Relaxed structures: amorphous Zr57B33P10

A learned potential made each cell by melting and quenching, and DFT then relaxed it at 0 K.

A cell of the glass, with its volume free (B32P10Zr56), relaxed in r2SCAN:
98
Lattice="11.7188 0 0 0 11.7188 0 0 0 11.7188" pbc="T T T"
B 6.997 0.286 0.388
Zr 9.063 5.081 0.572
Zr 11.083 9.495 0.58
Zr 0.176 3.286 0.775
Zr 8.718 1.876 1.128
Zr 0.259 6.52 1.087
Zr 2.541 8.534 1.096
Zr 4.948 11.078 1.103
Zr 3.423 2.344 1.214
P 9.394 7.646 1.212
Zr 1.624 11.462 1.177
Zr 6.251 4.096 1.383
B 6.234 1.421 1.546
B 11.262 1.247 1.711
P 5.332 6.668 1.811
Zr 8.181 10.217 1.802
Zr 3.165 5.321 2.174
B 0.536 8.897 2.589
B 0.846 1.548 2.786
B 5.101 1.501 2.785
B 8.195 4.457 3.026
Zr 7.683 6.855 2.966
P 3.676 10.08 3.034
Zr 11.231 11.215 3.309
Zr 10.49 5.417 3.474
P 8.803 0.436 3.635
Zr 10.419 2.559 3.739
Zr 7.226 2.426 3.916
Zr 1.479 3.725 3.885
Zr 2.92 0.633 3.981
Zr 4.832 8.038 4.03
Zr 10.206 8.471 4.037
Zr 6.023 11.291 3.97
Zr 1.148 6.879 4.226
Zr 5.828 5.218 4.294
P 7.482 9.076 4.392
B 0.749 1.475 4.521
Zr 4.363 3.081 4.592
B 3.261 5.515 4.557
Zr 1.806 9.438 4.765
B 4.097 10.278 4.968
B 0.05 2.407 5.739
Zr 8.473 4.924 5.74
B 10.464 6.69 5.727
B 2.685 4.695 5.949
B 6.666 3.328 6.018
Zr 8.735 10.851 6.115
Zr 0.174 11.643 6.245
P 5.792 6.877 6.303
Zr 0.019 4.696 6.416
Zr 9.274 2.269 6.529
Zr 3.04 7.073 6.603
Zr 2.309 2.423 6.721
Zr 5.824 9.578 6.682
Zr 6.127 1.216 7.027
Zr 8.399 7.678 6.952
Zr 3.421 11.13 7.139
Zr 11.459 8.42 7.2
B 1.576 9.826 7.222
Zr 4.904 4.377 7.382
B 10.333 6.341 7.491
B 7.324 3.358 7.633
B 2.479 4.892 7.645
B 7.433 11.197 8.038
P 10.368 0.496 8.237
B 7.678 9.557 8.155
P 4.139 1.755 8.534
Zr 9.173 4.636 8.828
B 3.264 5.959 8.827
Zr 5.547 7.5 8.833
B 4.503 9.72 8.934
Zr 11.517 2.727 9.041
Zr 0.775 5.91 9.244
Zr 2.451 8.534 9.166
Zr 0.863 11.222 9.181
Zr 8.331 1.577 9.413
B 7.855 8.366 9.382
B 7.786 6.689 9.46
Zr 9.501 10.159 9.506
Zr 2.92 3.621 9.814
B 0.055 9.001 9.847
Zr 6.381 4.837 10.027
Zr 6.514 10.542 10.064
Zr 10.034 7.263 10.155
Zr 3.418 11.457 10.375
B 10.831 4.722 10.651
Zr 5.714 1.97 10.775
B 9.826 3.221 10.837
P 4.546 8.96 10.843
P 1.534 1.633 10.885
B 8.005 3.38 11.046
B 0.831 7.954 11.007
B 1.353 9.679 10.961
Zr 10.736 0.656 11.198
Zr 3.908 6.247 11.23
B 8.444 11.618 11.344
B 4.525 3.948 11.519
Zr 6.977 7.681 11.66

A cell of the glass, with its volume free (B34P10Zr58), relaxed in r2SCAN:
102
Lattice="11.915 0 0 0 11.915 0 0 0 11.915" pbc="T T T"
B 4.171 0.503 0.137
Zr 4.545 5.986 0.2
B 11.648 8.248 0.172
Zr 1.876 7.279 0.348
Zr 2.985 10.291 0.341
Zr 10.742 6.023 0.719
Zr 7.392 6.462 0.736
B 5.249 11.145 0.843
B 10.69 0.128 0.895
B 9.038 0.741 1.217
B 0.636 9.349 1.17
Zr 9.982 9.613 1.193
Zr 6.976 3.414 1.436
Zr 1.832 4.128 1.489
B 11.905 7.876 1.775
B 7.65 8.58 1.781
Zr 11.014 2.351 2.024
P 4.418 4.009 2.193
B 8.891 7.417 2.195
Zr 4.904 8.802 2.239
Zr 7.285 10.894 2.397
Zr 4.567 1.101 2.522
Zr 0.55 11.558 2.518
B 9.983 0.046 2.554
P 0.958 6.339 2.683
B 8.816 8.955 3.02
Zr 8.975 4.966 3.122
Zr 1.69 8.764 3.232
P 3.13 10.879 3.255
Zr 3.714 6.289 3.358
P 1.36 2.227 3.46
Zr 8.358 1.559 3.563
B 5.081 10.818 3.636
Zr 10.664 7.605 3.779
B 10.057 3.027 3.977
Zr 6.263 4.035 4.225
Zr 11.835 4.555 4.211
Zr 7.437 7.503 4.19
B 5.873 9.533 4.374
B 5.194 7.953 4.556
Zr 9.411 10.567 4.68
Zr 11.319 1.289 5.069
P 4.949 2.038 5.121
Zr 2.97 3.736 5.066
B 7.892 5.462 5.312
B 9.455 6.167 5.306
Zr 6.354 11.774 5.369
Zr 2.798 0.7 5.547
Zr 3.738 9.579 5.504
Zr 0.554 10.32 5.471
Zr 1.904 6.796 5.851
Zr 9.359 3.701 6.045
P 8.667 0.838 6.276
Zr 5.141 5.923 6.363
B 7.194 4.544 6.549
Zr 10.736 7.942 6.711
Zr 6.434 9.042 6.829
B 8.262 10.738 6.92
Zr 0.445 4.58 7.301
B 2.931 4.75 7.264
P 4.706 11.431 7.27
Zr 6.56 2.443 7.389
P 3.931 7.887 7.477
P 2.484 2.701 7.643
Zr 8.3 6.419 7.581
Zr 10.459 11.267 7.658
B 0.705 6.936 7.792
B 8.14 4.111 8.011
Zr 1.441 9.234 8.023
B 6.503 4.874 8.102
Zr 1.046 0.49 8.419
Zr 9.691 2.079 8.566
B 11.049 9.35 8.787
Zr 6.855 11.594 8.857
Zr 4.361 4.069 9.083
Zr 8.798 9.078 9.209
B 6.524 9.222 9.21
Zr 4.252 9.74 9.218
Zr 2.605 6.531 9.277
Zr 3.85 0.876 9.541
Zr 10.318 4.723 9.491
Zr 5.869 7.016 9.458
B 7.653 1.735 9.837
B 5.938 2.143 9.755
Zr 11.508 7.309 9.883
B 11.344 1.09 10.025
B 2.136 10.706 9.952
Zr 1.145 3.171 10.103
Zr 7.331 4.157 10.232
B 2.276 8.928 10.32
P 8.693 6.646 10.352
Zr 0.046 10.29 10.85
Zr 9.259 11.762 10.795
B 0.932 5.423 11.047
B 3.783 8.147 11.006
B 5.038 11.265 11.021
B 2.575 4.886 11.152
Zr 9.667 2.649 11.492
Zr 6.475 9.442 11.568
Zr 4.172 2.901 11.735
Zr 1.355 0.967 11.779
Zr 6.642 1.007 11.898

A cell of the glass, with its volume free (B32P10Zr56), relaxed in r2SCAN:
98
Lattice="11.7596 0 0 0 11.7596 0 0 0 11.7596" pbc="T T T"
Zr 11.08 0.086 0.029
Zr 4.725 0.686 0.121
Zr 4.852 6.857 0.577
B 2.857 8.295 0.694
Zr 4.897 3.308 0.752
P 0.647 4.37 0.936
Zr 9.836 3.235 1.005
B 11.101 7.802 1.098
Zr 6.157 9.834 1.087
B 7.305 2.556 1.207
P 7.442 7.627 1.427
Zr 2.216 11.003 1.404
Zr 7.32 4.957 1.467
Zr 1.776 2.153 1.562
P 8.775 11.086 1.587
B 1.642 8.898 1.684
Zr 1.147 6.755 2.192
B 0.227 0.43 2.368
Zr 11.128 9.713 2.505
Zr 3.366 4.8 2.562
Zr 9.727 6.735 2.612
Zr 6.683 0.787 2.771
B 7.889 2.954 2.758
P 4.55 11.109 2.752
B 3.938 2.34 2.903
Zr 3.706 8.652 3.046
B 1.533 9.3 3.266
Zr 9.836 1.066 3.375
Zr 8.172 9.434 3.532
Zr 11.498 4.047 3.572
Zr 5.986 6.757 3.621
B 0.436 1.653 3.658
B 3.164 6.527 4.208
B 7.926 2.372 4.325
Zr 5.614 3.318 4.281
B 1.554 5.582 4.362
B 11.696 6.325 4.405
Zr 8.204 4.834 4.471
Zr 0.896 11.207 4.556
Zr 2.328 3.08 4.856
B 4.289 5.272 4.873
Zr 3.876 0.618 5.048
B 10.319 5.556 5.034
Zr 5.658 9.958 5.131
P 9.988 10.7 5.052
Zr 1.483 7.976 5.259
B 7.343 8.123 5.265
B 9.193 2.556 5.499
B 5.889 5.332 5.638
Zr 10.109 7.887 5.622
B 2.683 5.666 5.671
Zr 7.546 0.61 5.771
B 10.018 3.996 6.02
Zr 11.52 1.984 6.106
Zr 4.391 7.389 6.175
B 1.783 0.394 6.506
Zr 0.402 5.078 6.565
B 9.487 5.597 6.598
P 5.188 2.079 6.81
Zr 8.156 9.761 6.919
Zr 7.373 3.639 6.99
Zr 4.175 4.695 7.272
Zr 7.287 6.672 7.265
B 0.541 8.768 7.3
Zr 2.787 10.12 7.318
Zr 11.265 10.899 7.405
P 5.334 9.141 7.91
Zr 2.647 1.996 7.972
Zr 9.23 1.405 8.216
Zr 5.781 11.703 8.417
Zr 1.96 7.282 8.618
Zr 10.366 7.953 8.73
B 8.075 11.22 8.814
Zr 9.688 4.526 8.876
B 0.675 9.432 8.86
B 6.466 5.018 9.077
P 0.475 5.251 9.154
Zr 5.083 3.008 9.4
Zr 4.83 6.851 9.353
B 9.458 10.5 9.453
Zr 7.155 9.186 9.76
B 11.095 10.141 9.812
Zr 1.708 11.674 9.961
Zr 0.412 2.857 10.294
Zr 3.912 9.622 10.401
P 9.799 2.073 10.52
Zr 7.754 6.565 10.623
Zr 7.479 3.332 10.667
B 5.68 5.016 10.742
B 5.871 10.868 10.734
P 2.932 2.303 10.788
Zr 2.678 4.961 10.876
B 2.925 7.456 10.94
Zr 7.877 0.345 11.134
Zr 0.792 8.848 11.241
Zr 11.029 6.095 11.297
B 9.052 4.918 11.421
Zr 9.455 9.112 11.712

A cell of the glass, with its volume free (B34P10Zr58), relaxed in r2SCAN:
102
Lattice="11.8511 0 0 0 11.8511 0 0 0 11.8511" pbc="T T T"
B 6.54 0.405 0.11
Zr 1.393 4.305 0.099
Zr 5.992 2.841 0.343
B 11.221 8.341 0.28
Zr 10.638 5.778 0.447
B 8.167 6.309 0.361
B 1.422 1.955 0.539
B 6.769 5.278 0.48
Zr 10.182 10.843 0.839
B 3.971 4.026 1.134
B 2.594 10.068 1.09
B 5.275 5.084 1.166
Zr 10.943 2.501 1.349
B 5.686 0.576 1.598
Zr 6.243 7.276 1.574
Zr 3.548 1.765 1.794
Zr 1.143 8.298 1.797
Zr 0.976 0.071 1.924
Zr 8.106 1.12 1.923
P 4.04 8.861 1.856
Zr 6.783 10.306 1.866
Zr 8.579 4.405 2.008
B 2.594 3.954 2.25
Zr 3.426 6.18 2.219
Zr 9.329 8.3 2.257
B 1.412 2.658 2.439
B 10.323 0.612 2.97
Zr 0.391 4.991 3.007
B 9.166 11.034 3.076
Zr 5.844 3.982 3.272
B 9.59 2.391 3.357
B 7.207 8.619 3.354
Zr 3.311 10.819 3.357
P 9.935 6.119 3.463
B 11.474 7.655 3.547
B 2.194 1.206 3.701
B 5.57 6.226 3.718
B 7.938 2.677 3.814
Zr 5.866 1.005 3.959
Zr 11.364 10.216 4.046
Zr 0.06 2.052 4.512
B 4.111 5.917 4.507
Zr 7.728 6.798 4.617
Zr 4.903 8.285 4.593
B 1.438 11.789 4.601
Zr 2.916 3.806 4.692
Zr 1.837 7.071 4.655
Zr 9.029 0.879 5.112
Zr 9.411 4.141 5.218
Zr 7.591 10.017 5.165
B 7.072 2.767 5.323
P 4.865 10.792 5.499
B 5.32 2.787 5.616
P 0.426 4.721 5.611
Zr 10.708 7.205 5.745
Zr 3.236 1 5.969
Zr 5.878 5.206 6.017
B 3.581 5.936 6.111
Zr 2.367 9.729 6.164
P 10.092 10.109 6.231
Zr 6.306 0.751 6.81
P 6.491 7.839 6.849
Zr 0.36 0.169 6.876
P 10.452 2.287 7.018
Zr 1.486 6.415 7.411
Zr 1.245 3.017 7.628
Zr 4.247 3.703 7.781
Zr 8.316 6.031 7.793
Zr 7.716 3.015 7.885
Zr 8.597 8.966 8.011
Zr 5.107 9.864 8.027
Zr 9.522 0.052 8.118
Zr 11.791 9.31 8.085
Zr 4.34 6.905 8.204
B 3.16 1.636 8.286
B 7.136 11.035 8.385
P 10.802 6.982 8.476
B 6.182 5.001 8.838
P 2.468 8.77 8.761
B 7.572 0.733 8.915
Zr 10.679 4.399 8.873
Zr 2.365 11.52 9.133
B 11.578 11.295 9.306
P 2.277 4.855 9.396
Zr 5.473 1.083 9.589
B 5.819 3.512 9.709
B 10.234 10.15 9.833
Zr 6.661 7.413 10.11
Zr 0.074 1.578 10.4
Zr 0.989 7.053 10.446
B 10.25 11.744 10.397
Zr 8.086 4.65 10.497
Zr 3.175 2.536 10.564
Zr 7.839 10.641 10.594
Zr 9.524 7.876 10.673
Zr 8.704 1.728 10.831
Zr 4.572 5.382 10.818
B 10.468 3.6 11.12
Zr 3.795 8.447 11.107
Zr 0.814 10.112 11.132
B 2.104 0.632 11.567
Zr 4.239 11.291 11.819

A cell of the glass, with its volume free (B32P10Zr56), relaxed in r2SCAN:
98
Lattice="11.7625 0 0 0 11.7625 0 0 0 11.7625" pbc="T T T"
B 11.753 11.423 0.543
Zr 6.285 10.539 0.638
Zr 9.32 11.329 0.718
Zr 10.888 7.561 0.921
B 8.437 9.034 1.048
P 3.545 10.524 1.014
P 6.443 3.681 1.055
Zr 0.831 4.814 1.069
Zr 11.24 2.073 1.227
B 6.941 8.302 1.237
Zr 4.508 1.287 1.42
B 8.998 1.727 1.534
Zr 5.703 6.248 1.543
B 11.333 9.945 1.456
P 3.268 5.14 2.038
B 9.701 9.363 2.036
Zr 8.769 4.083 2.08
Zr 2.935 7.909 2.061
B 0.786 8.942 2.189
Zr 6.958 1.172 2.593
B 6.058 8.473 2.643
Zr 1.405 11.24 2.595
Zr 8.469 7.309 2.805
P 10.734 5.865 2.89
Zr 2.348 2.82 3.141
Zr 5.479 3.541 3.416
B 4.793 7.776 3.472
B 0.318 1.377 3.565
Zr 7.843 10.1 3.57
Zr 4.677 10.347 3.557
B 1.564 8.884 3.722
Zr 9.726 0.931 3.759
Zr 10.913 9.362 3.977
P 4.354 1.2 4.177
Zr 11.372 3.627 4.174
P 8.314 3.066 4.445
Zr 3.944 5.6 4.427
B 11.738 11.621 4.468
Zr 0.992 6.538 4.608
Zr 6.486 7.611 5.115
Zr 9.623 5.82 5.249
B 1.956 4.131 5.423
Zr 3.496 8.221 5.469
Zr 6.846 0.95 5.607
P 8.966 8.386 5.582
P 6.065 10.114 5.739
Zr 1.029 1.463 5.852
Zr 6.716 4.502 5.961
Zr 1.258 10.03 5.961
Zr 4.201 2.804 6.268
B 5.094 6.206 6.532
Zr 10.171 11.277 6.46
B 1.443 7.339 6.831
Zr 3.87 11.312 6.782
Zr 9.388 2.789 6.86
B 1.808 3.406 6.95
Zr 11.752 4.931 7.254
Zr 2.96 5.588 7.387
Zr 11.014 8.286 7.4
B 6.944 2.677 7.491
B 11.079 1.402 7.706
Zr 8.106 6.531 7.708
Zr 7.729 9.714 7.837
B 0.544 2.574 7.869
B 7.832 4.099 8.195
B 9.495 4.669 8.341
Zr 5.375 7.657 8.399
B 1.008 6.822 8.451
Zr 2.649 8.788 8.519
Zr 6.111 0.712 8.695
B 4.953 10.036 8.722
Zr 0.843 11.757 8.805
Zr 5.483 4.059 8.877
B 9.194 8.121 8.942
Zr 2.729 2.569 9.011
B 7.579 2.652 9.108
B 0.572 9.543 9.067
Zr 9.296 0.688 9.237
B 0.596 7.983 9.669
Zr 10.564 6.354 9.779
Zr 11.294 2.96 9.917
B 6.193 9.996 9.89
Zr 10.308 9.755 10.165
B 7.671 10.876 10.219
Zr 3.87 11.4 10.273
B 4.659 1.905 10.428
Zr 2.318 6.263 10.475
Zr 7.879 4.673 10.633
P 5.49 6.11 10.607
Zr 7.655 7.991 10.736
B 11.223 0.488 10.895
B 1.685 3.679 10.908
Zr 4.552 8.545 11.166
Zr 7.107 1.698 11.319
Zr 1.406 9.469 11.474
Zr 1.826 1.246 11.616
Zr 4.03 3.862 11.69
P 10.207 4.681 11.759

A cell of the glass, with its volume free (B34P10Zr58), relaxed in r2SCAN:
102
Lattice="11.887 0 0 0 11.887 0 0 0 11.887" pbc="T T T"
Zr 4.631 1.299 0.115
Zr 9.561 6.131 0.125
B 7.947 4.435 0.38
B 6.462 9.723 0.539
Zr 7.512 2.098 0.622
Zr 0.418 4.426 0.692
B 9.114 8.25 0.742
P 2.287 9.197 0.662
Zr 11.691 8.295 0.871
B 5.975 11.307 0.912
Zr 1.841 11.827 0.894
P 2.383 2.567 1.037
Zr 8.832 10.492 1.026
Zr 10.558 1.27 1.185
Zr 5.979 4.852 1.527
B 11.217 10.771 1.77
Zr 6.648 7.888 1.976
Zr 3.327 7.241 2.077
B 6.711 10.244 2.119
B 1.116 6.261 2.222
B 3.459 1.697 2.448
Zr 9.361 4.176 2.361
B 5.055 2.545 2.486
B 11.251 5.973 2.52
Zr 4.359 10.208 2.499
B 0.301 11.877 2.66
Zr 6.556 0.543 2.945
Zr 1.129 9.61 2.948
B 8.75 1.8 3.032
Zr 0.736 2.268 3.143
Zr 3.111 4.319 3.058
Zr 9.778 8.268 3.094
B 0.74 4.849 3.195
P 5.12 6.149 3.66
B 10.13 6.125 3.871
Zr 10.298 11.576 3.99
Zr 6.865 3.227 4.11
B 11.17 4.815 4.12
B 5.075 8.081 4.122
Zr 7.4 9.865 4.378
Zr 2.055 0.023 4.471
B 8.32 1.049 4.506
Zr 0.599 6.968 4.502
Zr 7.479 6.671 4.637
Zr 4.319 1.854 4.729
P 4.969 11.204 4.838
Zr 9.857 2.84 5.098
Zr 2.894 9.349 5.283
P 0.135 9.57 5.3
Zr 0.989 4.095 5.631
P 0.123 1.469 5.737
P 3.533 4.016 5.81
Zr 3.536 6.587 5.969
P 7.872 4.596 6.103
Zr 6.773 0.672 6.213
Zr 10.292 5.763 6.283
Zr 9.695 8.856 6.356
Zr 5.567 9.099 6.579
Zr 9.609 0.341 6.84
B 1.148 6.087 6.978
B 3.009 11.333 7.064
Zr 2.656 1.821 7.198
Zr 5.567 3.811 7.289
Zr 0.548 11.24 7.359
Zr 0.345 8.235 7.642
Zr 7.678 6.589 7.914
Zr 8.401 2.918 7.99
Zr 11.481 2.578 8.127
B 2.236 6.889 8.159
Zr 7.892 10.173 8.247
B 9.969 7.249 8.25
B 10.427 10.371 8.329
Zr 2.545 4.562 8.422
Zr 3.162 9.296 8.393
B 7.725 0.728 8.633
Zr 4.96 0.2 8.746
B 6.459 8.354 8.662
B 2.53 11.695 8.688
Zr 4.715 6.816 9.004
B 5.56 9.661 9.107
Zr 11.563 5.657 9.238
P 4.351 2.785 9.441
B 9.324 6.504 9.695
Zr 9.892 0.306 9.943
B 7.712 1.768 10.022
Zr 1.943 1.703 10.234
Zr 10.065 8.812 10.163
B 0.236 3.538 10.263
Zr 1.012 10.254 10.284
B 3.131 11.471 10.285
Zr 6.536 4.274 10.351
B 1.487 4.654 10.536
Zr 9.618 3.533 10.672
Zr 2.102 7.05 10.745
Zr 6.999 11.364 10.667
B 11.482 2.057 10.79
Zr 7.208 7.965 10.896
B 0.066 0.458 11.188
Zr 4.413 9.647 11.237
Zr 3.611 4.387 11.525
P 4.896 6.694 11.676
B 11.112 10.993 11.876
